Relaxed surfaces of CuNbO4 (P2/c)

Miller indices refer to the conventional cell with roughly a = 4.6 Å, b = 5.6 Å, c = 5.0 Å, beta = 91.0°. A slab's termination, or an adsorbate's site, needn't be the most stable one. Unless it was free, the lattice is the bulk crystal's, which may come from another functional.

A (11-1) slab (12 Cu, 12 Nb and 48 O atoms), relaxed in r2SCAN:
72
Lattice="6.8414 0 0 0.5705 12.9361 0 0 0 22.8908" pbc="T T F"
O 2.652 2.836 6.171
O 6.357 9.305 6.174
O 0.372 0.816 6.419
O 4.077 7.283 6.422
O 5.212 2.532 6.488
O 2.076 8.998 6.489
Cu 5.391 0.703 6.79
Cu 2.255 7.17 6.79
O 3.554 0.345 6.925
O 0.418 6.812 6.925
O 2.387 5.326 7.015
O 6.094 11.795 7.016
Nb 4.09 3.796 7.196
Nb 0.953 10.263 7.198
Nb 1.781 1.595 7.282
Nb 5.487 8.061 7.283
Cu 0.599 5.026 7.473
Cu 4.306 11.495 7.475
O 5.579 5.03 7.809
O 2.443 11.499 7.808
O 0.799 3.208 8.019
O 4.505 9.676 8.021
O 3.614 2.994 8.699
O 0.48 9.463 8.702
O 5.783 1.288 9.029
O 2.649 7.756 9.033
O 1.622 1.061 9.138
O 5.33 7.529 9.138
O 0.683 5.778 9.617
O 4.388 12.245 9.614
Cu 5.596 5.665 9.759
Cu 2.46 12.134 9.759
Nb 0.385 2.562 10.038
O 3.658 5.34 10.035
Nb 4.091 9.03 10.039
O 0.522 11.808 10.035
Nb 5.307 0.108 10.355
O 5.742 3.798 10.357
Nb 2.172 6.574 10.359
O 2.606 10.266 10.358
Cu 3.803 3.473 10.633
Cu 0.667 9.941 10.635
O 1.874 3.363 10.778
O 5.579 9.832 10.78
O 4.07 1.611 11.255
O 0.933 8.078 11.257
O 6.752 1.382 11.365
O 3.616 7.851 11.367
O 5.781 6.143 11.692
O 2.647 12.612 11.692
O 1.759 5.932 12.374
O 5.464 12.4 12.372
O 3.82 4.108 12.586
O 0.685 10.576 12.584
Cu 1.958 4.113 12.92
Cu 5.663 10.581 12.918
Nb 3.91 1.079 13.11
Nb 0.773 7.549 13.112
Nb 5.31 5.344 13.197
Nb 2.175 11.812 13.196
O 0.17 3.813 13.378
O 3.876 10.281 13.378
O 2.138 2.327 13.468
O 5.845 8.794 13.469
Cu 0.302 1.968 13.601
Cu 4.008 8.436 13.602
O 0.48 0.139 13.904
O 4.188 6.608 13.906
O 5.321 1.856 13.971
O 2.186 8.324 13.972
O 6.747 6.302 14.221
O 3.611 12.771 14.22

A (11-1) slab with H added as an adsorbate (12 Cu, 1 H, 12 Nb and 48 O atoms, net moment 1 μB), relaxed in r2SCAN with the first 24 atoms held:
73
Lattice="6.8414 0 0 0.5705 12.9361 0 0 0 22.8908" pbc="T T F"
O 2.652 2.836 6.171
O 6.357 9.305 6.174
O 0.372 0.816 6.419
O 4.077 7.283 6.422
O 5.212 2.532 6.488
O 2.076 8.998 6.489
Cu 5.391 0.703 6.79
Cu 2.255 7.17 6.79
O 3.554 0.345 6.925
O 0.418 6.812 6.925
O 2.387 5.326 7.015
O 6.094 11.795 7.016
Nb 4.09 3.796 7.196
Nb 0.953 10.263 7.198
Nb 1.781 1.595 7.282
Nb 5.487 8.061 7.283
Cu 0.599 5.026 7.473
Cu 4.306 11.495 7.475
O 5.579 5.03 7.809
O 2.443 11.499 7.808
O 0.799 3.208 8.019
O 4.505 9.676 8.021
O 3.614 2.994 8.699
O 0.48 9.463 8.702
O 5.795 1.309 9.047
O 2.678 7.795 9.119
O 1.628 1.098 9.172
O 5.335 7.534 9.187
O 0.675 5.854 9.734
O 4.406 12.271 9.683
Cu 2.481 12.188 9.825
Cu 5.618 5.742 9.871
Nb 0.457 2.654 10.067
Nb 4.138 9.075 10.088
O 3.734 5.414 10.22
O 0.554 11.82 10.166
Nb 5.317 0.187 10.385
O 5.782 3.903 10.407
O 2.608 10.308 10.412
Nb 2.204 6.631 10.457
Cu 3.849 3.489 10.633
Cu 0.713 9.99 10.675
O 5.664 9.859 10.826
O 1.923 3.453 10.852
O 4.083 1.66 11.299
O 1.002 8.226 11.324
O 6.766 1.481 11.375
O 3.668 7.929 11.429
O 2.691 12.686 11.827
O 5.887 6.39 12.002
O 1.792 6.096 12.487
O 5.482 12.432 12.464
O 0.699 10.633 12.903
Nb 3.844 0.987 13.123
Cu 1.935 4.241 13.08
O 3.906 4.258 13.144
Cu 5.685 10.651 13.056
Nb 0.816 7.731 13.212
Nb 2.087 11.921 13.333
O 3.893 10.382 13.431
O 2.062 2.403 13.528
H 4.235 3.411 13.522
O 6.938 3.95 13.484
Nb 5.467 5.618 13.514
O 5.861 8.895 13.607
Cu 0.211 2.106 13.659
Cu 4.034 8.581 13.761
O 0.397 0.299 13.943
O 5.173 1.975 13.953
O 2.225 8.482 14.07
O 4.238 6.817 14.185
O 3.549 12.816 14.368
O 6.908 6.505 14.468

A (11-1) slab with H added as an adsorbate (12 Cu, 1 H, 12 Nb and 48 O atoms, net moment 1 μB), relaxed in r2SCAN with the first 24 atoms held:
73
Lattice="6.8414 0 0 0.5705 12.9361 0 0 0 22.8908" pbc="T T F"
O 2.652 2.836 6.171
O 6.357 9.305 6.174
O 0.372 0.816 6.419
O 4.077 7.283 6.422
O 5.212 2.532 6.488
O 2.076 8.998 6.489
Cu 5.391 0.703 6.79
Cu 2.255 7.17 6.79
O 3.554 0.345 6.925
O 0.418 6.812 6.925
O 2.387 5.326 7.015
O 6.094 11.795 7.016
Nb 4.09 3.796 7.196
Nb 0.953 10.263 7.198
Nb 1.781 1.595 7.282
Nb 5.487 8.061 7.283
Cu 0.599 5.026 7.473
Cu 4.306 11.495 7.475
O 5.579 5.03 7.809
O 2.443 11.499 7.808
O 0.799 3.208 8.019
O 4.505 9.676 8.021
O 3.614 2.994 8.699
O 0.48 9.463 8.702
O 2.648 7.756 9.022
O 1.627 1.064 9.144
O 5.792 1.299 9.062
O 5.323 7.527 9.135
O 0.68 5.779 9.615
O 4.384 12.245 9.602
Cu 5.595 5.67 9.755
Cu 2.453 12.135 9.759
Nb 4.07 9.032 10.024
O 7.359 11.818 10.033
Nb 0.395 2.544 10.057
O 3.66 5.33 10.06
Nb 5.288 0.101 10.373
O 5.77 3.806 10.376
Nb 2.174 6.57 10.351
O 2.594 10.272 10.364
Cu 3.836 3.449 10.647
Cu 0.648 9.946 10.621
O 1.89 3.359 10.809
O 5.563 9.827 10.755
O 0.914 8.092 11.232
O 4.084 1.581 11.284
O 6.765 1.399 11.411
O 3.595 7.855 11.358
O 5.767 6.214 11.677
O 2.644 12.601 11.699
O 1.735 5.957 12.35
O 5.45 12.352 12.343
O 3.93 4.038 12.588
O 0.656 10.552 12.555
Cu 1.997 4.065 12.847
Cu 5.643 10.557 12.895
Nb 0.732 7.507 13.055
Nb 3.853 1.034 13.151
Nb 5.196 5.43 13.163
Nb 2.201 11.711 13.164
O 3.839 10.265 13.323
O 5.794 8.763 13.443
O 2.133 2.198 13.462
O 6.946 3.728 13.576
Cu 3.941 8.447 13.573
Cu 0.294 1.797 13.657
O 4.066 6.642 13.904
O 2.109 8.348 13.924
O 0.499 0.005 13.963
O 5.305 1.695 14.047
O 6.698 6.216 14.203
O 3.622 12.658 14.221
H 0.279 4.036 14.481

A (11-1) slab with H added as an adsorbate (12 Cu, 1 H, 12 Nb and 48 O atoms, net moment 1 μB), relaxed in r2SCAN with the first 24 atoms held:
73
Lattice="6.8414 0 0 0.5705 12.9361 0 0 0 22.8908" pbc="T T F"
O 2.652 2.836 6.171
O 6.357 9.305 6.174
O 0.372 0.816 6.419
O 4.077 7.283 6.422
O 5.212 2.532 6.488
O 2.076 8.998 6.489
Cu 5.391 0.703 6.79
Cu 2.255 7.17 6.79
O 3.554 0.345 6.925
O 0.418 6.812 6.925
O 2.387 5.326 7.015
O 6.094 11.795 7.016
Nb 4.09 3.796 7.196
Nb 0.953 10.263 7.198
Nb 1.781 1.595 7.282
Nb 5.487 8.061 7.283
Cu 0.599 5.026 7.473
Cu 4.306 11.495 7.475
O 5.579 5.03 7.809
O 2.443 11.499 7.808
O 0.799 3.208 8.019
O 4.505 9.676 8.021
O 3.614 2.994 8.699
O 0.48 9.463 8.702
O 5.813 1.298 9.106
O 2.683 7.77 9.112
O 1.623 1.088 9.17
O 5.334 7.543 9.167
O 0.702 5.787 9.687
O 4.425 12.285 9.73
Cu 5.607 5.683 9.806
Cu 2.474 12.14 9.776
Nb 0.459 2.598 10.084
O 3.66 5.328 10.138
Nb 4.163 9.045 10.088
O 0.537 11.786 10.103
Nb 5.352 0.141 10.433
O 5.728 3.804 10.373
Nb 2.174 6.607 10.441
O 2.611 10.264 10.373
Cu 3.843 3.503 10.673
Cu 0.72 9.967 10.672
O 1.966 3.382 10.876
O 5.681 9.855 10.851
O 0.974 8.209 11.314
O 6.788 1.46 11.416
O 4.12 1.74 11.426
O 3.674 7.923 11.424
O 5.75 6.16 11.722
O 2.634 12.59 11.662
O 1.815 6.152 12.443
O 5.832 12.43 12.515
O 3.89 4.164 13.003
O 0.872 10.618 12.989
H 6.598 12.802 13.037
Cu 1.957 4.408 13.141
Cu 5.842 10.654 13.088
Nb 3.772 1.767 13.319
Nb 5.368 5.473 13.309
Nb 0.878 7.808 13.253
Nb 2.333 11.941 13.272
O 3.986 10.452 13.448
O 6.945 4.063 13.451
O 5.929 8.915 13.618
Cu 0.267 2.173 13.806
O 2.081 2.681 13.802
Cu 4.106 8.597 13.765
O 0.548 0.278 13.919
O 4.299 6.8 14.045
O 3.168 0.208 14.099
O 5.304 2.06 14.223
O 2.318 8.46 14.165
O 6.865 6.547 14.274

A (11-1) slab with H added as an adsorbate (12 Cu, 1 H, 12 Nb and 48 O atoms, net moment 1 μB), relaxed in r2SCAN with the first 24 atoms held:
73
Lattice="6.8414 0 0 0.5705 12.9361 0 0 0 22.8908" pbc="T T F"
O 2.652 2.836 6.171
O 6.357 9.305 6.174
O 0.372 0.816 6.419
O 4.077 7.283 6.422
O 5.212 2.532 6.488
O 2.076 8.998 6.489
Cu 5.391 0.703 6.79
Cu 2.255 7.17 6.79
O 3.554 0.345 6.925
O 0.418 6.812 6.925
O 2.387 5.326 7.015
O 6.094 11.795 7.016
Nb 4.09 3.796 7.196
Nb 0.953 10.263 7.198
Nb 1.781 1.595 7.282
Nb 5.487 8.061 7.283
Cu 0.599 5.026 7.473
Cu 4.306 11.495 7.475
O 5.579 5.03 7.809
O 2.443 11.499 7.808
O 0.799 3.208 8.019
O 4.505 9.676 8.021
O 3.614 2.994 8.699
O 0.48 9.463 8.702
O 5.787 1.282 9.03
O 1.627 1.059 9.137
O 5.33 7.531 9.142
O 2.644 7.758 9.053
O 0.674 5.782 9.607
O 4.399 12.256 9.626
Cu 5.593 5.675 9.766
Cu 2.476 12.137 9.766
Nb 0.369 2.564 10.029
O 3.654 5.358 10.032
Nb 4.084 9.012 10.048
O 0.538 11.8 10.041
Nb 5.336 0.088 10.358
O 5.738 3.809 10.354
Nb 2.147 6.571 10.384
O 2.617 10.266 10.358
Cu 3.789 3.507 10.606
Cu 0.675 9.916 10.626
O 1.863 3.362 10.754
O 5.579 9.832 10.788
O 4.071 1.663 11.212
O 0.924 8.057 11.273
O 6.753 1.37 11.36
O 3.607 7.855 11.389
O 5.771 6.156 11.716
O 2.692 12.605 11.723
O 1.721 5.891 12.355
O 5.401 12.476 12.379
O 0.721 10.558 12.541
O 3.799 4.079 12.567
Cu 1.943 4.087 12.903
Cu 5.605 10.568 12.865
Nb 3.899 1.156 13.013
Nb 0.642 7.532 13.133
Nb 2.149 11.689 13.148
Nb 5.28 5.327 13.207
O 0.174 3.745 13.34
O 2.158 2.263 13.44
O 5.791 8.693 13.452
O 3.745 10.274 13.452
Cu 0.326 1.906 13.577
Cu 3.914 8.399 13.621
O 0.553 0.085 13.926
O 5.322 1.861 13.894
O 4.143 6.57 13.918
O 2.076 8.273 13.983
O 6.726 6.183 14.234
O 3.67 12.729 14.371
H 4.324 12.075 14.649

A (11-1) slab with H added as an adsorbate (12 Cu, 1 H, 12 Nb and 48 O atoms, net moment 1 μB), relaxed in r2SCAN with the first 24 atoms held:
73
Lattice="6.8414 0 0 0.5705 12.9361 0 0 0 22.8908" pbc="T T F"
O 2.652 2.836 6.171
O 6.357 9.305 6.174
O 0.372 0.816 6.419
O 4.077 7.283 6.422
O 5.212 2.532 6.488
O 2.076 8.998 6.489
Cu 5.391 0.703 6.79
Cu 2.255 7.17 6.79
O 3.554 0.345 6.925
O 0.418 6.812 6.925
O 2.387 5.326 7.015
O 6.094 11.795 7.016
Nb 4.09 3.796 7.196
Nb 0.953 10.263 7.198
Nb 1.781 1.595 7.282
Nb 5.487 8.061 7.283
Cu 0.599 5.026 7.473
Cu 4.306 11.495 7.475
O 5.579 5.03 7.809
O 2.443 11.499 7.808
O 0.799 3.208 8.019
O 4.505 9.676 8.021
O 3.614 2.994 8.699
O 0.48 9.463 8.702
O 5.785 1.288 9.041
O 1.621 1.059 9.134
O 5.331 7.531 9.143
O 2.65 7.771 9.051
O 0.674 5.787 9.604
O 4.4 12.245 9.611
Cu 2.468 12.138 9.745
Cu 5.589 5.669 9.763
Nb 0.361 2.559 10.031
O 3.649 5.349 10.03
Nb 4.103 9.016 10.049
O 0.528 11.806 10.042
Nb 5.313 0.097 10.372
O 5.731 3.803 10.361
Nb 2.153 6.574 10.37
O 2.624 10.277 10.396
Cu 3.784 3.484 10.62
Cu 0.686 9.935 10.637
O 1.857 3.361 10.747
O 5.596 9.825 10.792
O 4.05 1.637 11.234
O 0.945 8.073 11.278
O 6.755 1.374 11.376
O 3.629 7.846 11.38
O 5.773 6.147 11.705
O 2.701 12.619 11.66
O 1.731 5.895 12.339
O 5.433 12.452 12.37
O 3.781 4.087 12.567
O 0.773 10.612 12.608
Cu 1.918 4.093 12.886
Cu 5.692 10.571 12.897
Nb 3.852 1.073 13.06
Nb 0.683 7.511 13.132
Nb 2.391 11.578 13.06
Nb 5.299 5.289 13.184
O 6.961 3.772 13.312
O 3.796 10.211 13.284
O 2.081 2.302 13.431
Cu 0.24 1.937 13.536
O 5.843 8.684 13.452
Cu 3.968 8.338 13.587
O 5.256 1.853 13.94
O 4.176 6.539 13.941
O 0.421 0.072 14.02
O 2.128 8.246 13.977
O 6.745 6.172 14.22
O 3.495 12.748 14.201
H 0.797 0.178 14.905

A (11-1) slab (12 Cu, 12 Nb and 48 O atoms), relaxed in r2SCAN with the first 24 atoms held:
72
Lattice="6.8414 0 0 0.5705 12.9361 0 0 0 22.8908" pbc="T T F"
O 2.652 2.836 6.171
O 6.357 9.305 6.174
O 0.372 0.816 6.419
O 4.077 7.283 6.422
O 5.212 2.532 6.488
O 2.076 8.998 6.489
Cu 5.391 0.703 6.79
Cu 2.255 7.17 6.79
O 3.554 0.345 6.925
O 0.418 6.812 6.925
O 2.387 5.326 7.015
O 6.094 11.795 7.016
Nb 4.09 3.796 7.196
Nb 0.953 10.263 7.198
Nb 1.781 1.595 7.282
Nb 5.487 8.061 7.283
Cu 0.599 5.026 7.473
Cu 4.306 11.495 7.475
O 5.579 5.03 7.809
O 2.443 11.499 7.808
O 0.799 3.208 8.019
O 4.505 9.676 8.021
O 3.614 2.994 8.699
O 0.48 9.463 8.702
O 5.781 1.281 9.039
O 1.621 1.06 9.133
O 5.332 7.532 9.144
O 2.65 7.771 9.052
O 0.674 5.787 9.604
O 4.408 12.248 9.617
Cu 2.473 12.135 9.741
Cu 5.591 5.671 9.766
Nb 0.368 2.563 10.03
O 3.651 5.353 10.031
O 0.528 11.806 10.044
Nb 4.101 9.014 10.051
Nb 5.323 0.101 10.375
O 5.734 3.804 10.355
Nb 2.15 6.577 10.375
O 2.619 10.275 10.402
Cu 3.788 3.495 10.62
Cu 0.678 9.932 10.635
O 1.86 3.365 10.749
O 5.591 9.827 10.792
O 4.058 1.65 11.244
O 0.942 8.074 11.277
O 6.752 1.374 11.369
O 3.629 7.846 11.382
O 2.725 12.614 11.628
O 5.78 6.14 11.713
O 1.73 5.9 12.342
O 5.418 12.449 12.413
O 3.792 4.09 12.568
O 0.748 10.616 12.604
Cu 1.927 4.102 12.894
Cu 5.676 10.564 12.912
Nb 2.369 11.583 13.031
Nb 3.857 1.092 13.055
Nb 0.683 7.513 13.136
Nb 5.308 5.291 13.199
O 6.973 3.759 13.328
O 3.794 10.217 13.303
O 2.113 2.321 13.435
O 5.838 8.682 13.455
Cu 0.288 1.921 13.56
Cu 3.966 8.343 13.599
O 0.547 0.115 13.923
O 5.285 1.813 13.937
O 4.178 6.541 13.942
O 2.127 8.252 13.976
O 6.749 6.178 14.229
O 3.384 12.793 14.198
